Relaxed structures from a DFT study of La on Zr's site in HfZrO4 (Pc); polar orthorhombic phase, Hf and Zr in alternate (001) planes

They can include metastable forms, forms that only their symmetry keeps from distorting, and reference structures, such as a clean host or a free molecule. Many lattices were held, and may come from another functional. Learned potentials proposed many of the starting structures, and made any amorphous part.

A supercell with the defect (24 Hf, 1 La, 96 O and 23 Zr atoms, charge +2, net moment 3 μB), relaxed in HSE06:
144
Lattice="-5.2731 -10.1022 5.0861 -5.25 5.0511 -10.1482 5.2808 -5.0511 -10.1641" pbc="T T T"
Zr -0.156 -1.076 -17.746
O -1.395 -4.88 -16.477
O -1.378 0.175 -16.494
O -0.608 -2.215 -15.967
Hf -2.445 -6.237 -15.213
Hf 0.161 -3.929 -15.189
Hf -2.419 -1.18 -15.224
O -3.815 -5.231 -13.958
O -1.178 -4.882 -13.963
O -3.802 -0.201 -13.987
O -1.176 0.163 -13.981
O 0.735 -2.872 -13.454
O -4.543 -7.929 -13.415
O -1.925 -7.207 -13.394
O -4.561 -2.878 -13.425
O -1.902 -2.201 -13.445
Zr -2.762 -8.917 -12.684
Zr -5.387 -6.249 -12.68
Zr -0.131 -6.247 -12.665
Zr -2.78 -3.877 -12.682
Zr 2.5 -3.852 -12.68
Zr -0.139 -1.209 -12.71
Zr -2.79 1.176 -12.719
O -4.018 -10.268 -11.376
O -4.031 -5.237 -11.406
O 1.239 -5.206 -11.425
O -1.399 -4.858 -11.415
O 3.882 -4.86 -11.407
O -4.028 -0.213 -11.439
O -1.406 0.173 -11.446
O -1.399 -9.887 -11.342
O -5.976 -7.257 -10.866
O -0.7 -7.22 -10.853
O -3.365 -2.864 -10.883
O 1.929 -2.859 -10.857
O -6.052 -2.246 -10.917
O -0.715 -2.201 -10.895
O -3.383 2.196 -10.936
O -3.341 -7.895 -10.846
Hf 0.189 -3.878 -10.16
Hf -2.441 -1.21 -10.173
Hf -5.075 1.141 -10.224
Hf -2.456 -11.155 -10.059
Hf -5.064 -8.894 -10.112
Hf 0.224 -8.875 -10.125
Hf -2.44 -6.216 -10.149
Hf 2.833 -6.201 -10.148
Hf -5.075 -3.884 -10.14
O -1.162 -9.901 -8.86
O -3.83 -5.233 -8.887
O 1.439 -5.226 -8.895
O -6.458 -4.873 -8.882
O -1.192 -4.857 -8.893
O 4.043 -4.812 -8.885
O -3.851 -0.209 -8.921
O -1.214 0.135 -8.93
O -6.428 0.21 -8.877
O -3.832 -10.237 -8.841
O -4.564 -2.87 -8.359
O 0.713 -2.862 -8.357
O -7.191 -2.171 -8.366
O -1.929 -2.177 -8.351
O -4.566 -7.919 -8.299
O 0.755 -7.896 -8.339
O -7.176 -7.239 -8.323
O -1.914 -7.217 -8.339
O 3.428 -7.228 -8.349
O -4.459 2.206 -8.335
O -1.955 -12.213 -8.23
Zr -0.13 -11.281 -7.595
Zr -2.763 -8.879 -7.567
Zr 2.502 -8.909 -7.598
Zr -5.41 -6.21 -7.598
Zr -0.144 -6.215 -7.619
Zr -8.036 -3.853 -7.596
Zr -2.789 -3.862 -7.613
Zr 2.474 -3.852 -7.617
Zr -5.433 -1.205 -7.6
Zr -0.151 -1.215 -7.588
Zr -2.751 1.005 -7.633
O 1.24 -5.24 -6.35
O -6.672 -4.877 -6.361
O -4.023 -10.32 -6.328
O 1.236 -10.279 -6.323
O -1.39 -9.901 -6.312
O -9.304 -5.22 -6.322
O -4.041 -5.225 -6.341
O -1.398 -4.855 -6.346
O -4.051 -0.146 -6.343
O -1.397 0.117 -6.333
O -0.706 -12.274 -5.761
O -3.382 -7.9 -5.79
O 1.946 -7.909 -5.791
O -0.712 -7.245 -5.8
O -8.624 -2.854 -5.792
O 1.927 -2.881 -5.792
O -3.375 -2.829 -5.821
O -5.999 -2.201 -5.798
O -0.713 -2.216 -5.791
O -3.247 2.24 -5.804
O -5.992 -7.226 -5.7
Hf -5.135 -8.981 -5.203
Hf 0.181 -13.971 -5.072
Hf -2.412 -11.295 -5.091
Hf 0.192 -8.922 -5.077
Hf -7.78 -6.192 -5.116
Hf -2.435 -6.209 -5.103
Hf -5.099 -3.874 -5.06
Hf 0.19 -3.898 -5.083
Hf -2.451 -1.214 -5.045
O -3.752 -5.141 -3.873
O -6.591 -4.81 -3.868
O -3.848 -10.275 -3.764
O -1.187 -9.91 -3.792
O -9.165 -5.242 -3.796
O -1.167 -4.895 -3.818
O -3.826 -0.181 -3.818
O -1.198 0.169 -3.79
O -7.501 -7.333 -3.358
O -1.952 -12.238 -3.256
O -4.557 -8.371 -3.292
O -2.009 -7.217 -3.272
O -4.572 -2.874 -3.263
O 0.7 -2.881 -3.293
O -1.919 -2.179 -3.272
Zr -0.163 -6.255 -2.554
Zr -2.672 -8.942 -2.465
La -5.357 -6.341 -2.517
Zr -2.773 -3.851 -2.525
Zr -0.152 -1.205 -2.514
O -1.37 -4.857 -1.26
O -4.001 -10.317 -1.218
O -1.392 -9.945 -1.217
O -3.948 -5.129 -1.175
O -3.514 -7.801 -0.798
O -3.356 -2.782 -0.73
O -0.72 -2.196 -0.718
O -6.276 -7.45 -0.558
Hf -2.448 -11.315 0.028
Hf -2.46 -6.193 0.005
Hf -5.063 -9.017 0.063
O -3.83 -10.292 1.294
O -3.822 -5.224 1.305
O -4.569 -7.922 1.798

A supercell with the defect (24 Hf, 1 La, 96 O and 23 Zr atoms, charge +2, net moment 1 μB), relaxed in HSE06:
144
Lattice="-5.2731 -10.1022 5.0861 -5.25 5.0511 -10.1482 5.2808 -5.0511 -10.1641" pbc="T T T"
Zr -0.155 -1.077 -17.746
O -1.395 -4.881 -16.477
O -1.378 0.175 -16.494
O -0.607 -2.215 -15.967
Hf -2.445 -6.237 -15.213
Hf 0.162 -3.929 -15.188
Hf -2.418 -1.18 -15.224
O -3.815 -5.231 -13.957
O -1.178 -4.882 -13.963
O -3.802 -0.201 -13.987
O -1.176 0.163 -13.98
O 0.735 -2.872 -13.453
O -4.543 -7.929 -13.415
O -1.925 -7.207 -13.394
O -4.561 -2.878 -13.424
O -1.902 -2.201 -13.445
Zr -2.762 -8.917 -12.684
Zr -5.387 -6.249 -12.679
Zr -0.131 -6.248 -12.665
Zr -2.78 -3.877 -12.682
Zr 2.5 -3.852 -12.68
Zr -0.139 -1.209 -12.71
Zr -2.79 1.176 -12.719
O -4.018 -10.268 -11.376
O -4.031 -5.237 -11.406
O 1.239 -5.206 -11.424
O -1.399 -4.858 -11.415
O 3.881 -4.86 -11.407
O -4.028 -0.213 -11.438
O -1.405 0.173 -11.445
O -1.399 -9.887 -11.342
O -5.976 -7.257 -10.866
O -0.7 -7.22 -10.853
O -3.365 -2.864 -10.883
O 1.929 -2.859 -10.857
O -6.052 -2.247 -10.916
O -0.715 -2.201 -10.894
O -3.383 2.196 -10.936
O -3.341 -7.895 -10.846
Hf 0.189 -3.878 -10.16
Hf -2.441 -1.21 -10.173
Hf -5.074 1.141 -10.223
Hf -2.457 -11.155 -10.059
Hf -5.065 -8.894 -10.112
Hf 0.224 -8.875 -10.125
Hf -2.44 -6.216 -10.149
Hf 2.833 -6.201 -10.148
Hf -5.075 -3.884 -10.14
O -1.162 -9.901 -8.86
O -3.83 -5.233 -8.887
O 1.44 -5.226 -8.895
O -6.458 -4.873 -8.882
O -1.192 -4.857 -8.893
O 4.044 -4.812 -8.885
O -3.851 -0.209 -8.92
O -1.214 0.136 -8.929
O -6.428 0.21 -8.877
O -3.832 -10.237 -8.841
O -4.564 -2.871 -8.358
O 0.713 -2.862 -8.357
O -7.191 -2.171 -8.366
O -1.929 -2.177 -8.351
O -4.567 -7.919 -8.299
O 0.755 -7.896 -8.339
O -7.176 -7.239 -8.322
O -1.914 -7.217 -8.339
O 3.428 -7.228 -8.349
O -4.461 2.205 -8.335
O -1.955 -12.213 -8.229
Zr -0.13 -11.281 -7.595
Zr -2.763 -8.879 -7.567
Zr 2.502 -8.909 -7.598
Zr -5.409 -6.21 -7.598
Zr -0.143 -6.215 -7.619
Zr -8.037 -3.853 -7.596
Zr -2.789 -3.863 -7.612
Zr 2.474 -3.852 -7.616
Zr -5.433 -1.205 -7.6
Zr -0.151 -1.215 -7.588
Zr -2.751 1.005 -7.632
O 1.24 -5.24 -6.35
O -6.672 -4.877 -6.361
O -4.023 -10.32 -6.328
O 1.236 -10.279 -6.323
O -1.39 -9.9 -6.312
O -9.304 -5.22 -6.322
O -4.041 -5.225 -6.34
O -1.398 -4.855 -6.345
O -4.051 -0.146 -6.343
O -1.397 0.117 -6.333
O -0.705 -12.274 -5.761
O -3.382 -7.9 -5.79
O 1.946 -7.909 -5.791
O -0.712 -7.245 -5.8
O -8.624 -2.854 -5.792
O 1.927 -2.881 -5.792
O -3.375 -2.829 -5.821
O -5.999 -2.201 -5.797
O -0.713 -2.216 -5.791
O -3.244 2.24 -5.801
O -5.992 -7.226 -5.699
Hf -5.135 -8.981 -5.202
Hf 0.18 -13.971 -5.071
Hf -2.412 -11.295 -5.091
Hf 0.192 -8.922 -5.077
Hf -7.781 -6.192 -5.116
Hf -2.435 -6.209 -5.103
Hf -5.099 -3.874 -5.059
Hf 0.19 -3.898 -5.083
Hf -2.451 -1.214 -5.044
O -3.752 -5.142 -3.873
O -6.591 -4.81 -3.867
O -3.848 -10.275 -3.763
O -1.187 -9.91 -3.792
O -9.165 -5.242 -3.796
O -1.167 -4.895 -3.818
O -3.826 -0.181 -3.817
O -1.197 0.169 -3.789
O -7.503 -7.333 -3.357
O -1.952 -12.238 -3.255
O -4.556 -8.371 -3.292
O -2.009 -7.217 -3.272
O -4.572 -2.874 -3.263
O 0.7 -2.881 -3.293
O -1.919 -2.179 -3.272
Zr -0.163 -6.255 -2.553
Zr -2.672 -8.942 -2.464
La -5.358 -6.341 -2.518
Zr -2.773 -3.851 -2.525
Zr -0.152 -1.205 -2.513
O -1.37 -4.857 -1.26
O -4.001 -10.317 -1.218
O -1.392 -9.945 -1.217
O -3.948 -5.13 -1.175
O -3.515 -7.802 -0.798
O -3.356 -2.782 -0.729
O -0.72 -2.197 -0.718
O -6.277 -7.451 -0.558
Hf -2.448 -11.315 0.028
Hf -2.46 -6.193 0.005
Hf -5.063 -9.018 0.064
O -3.83 -10.292 1.294
O -3.822 -5.224 1.305
O -4.569 -7.922 1.798
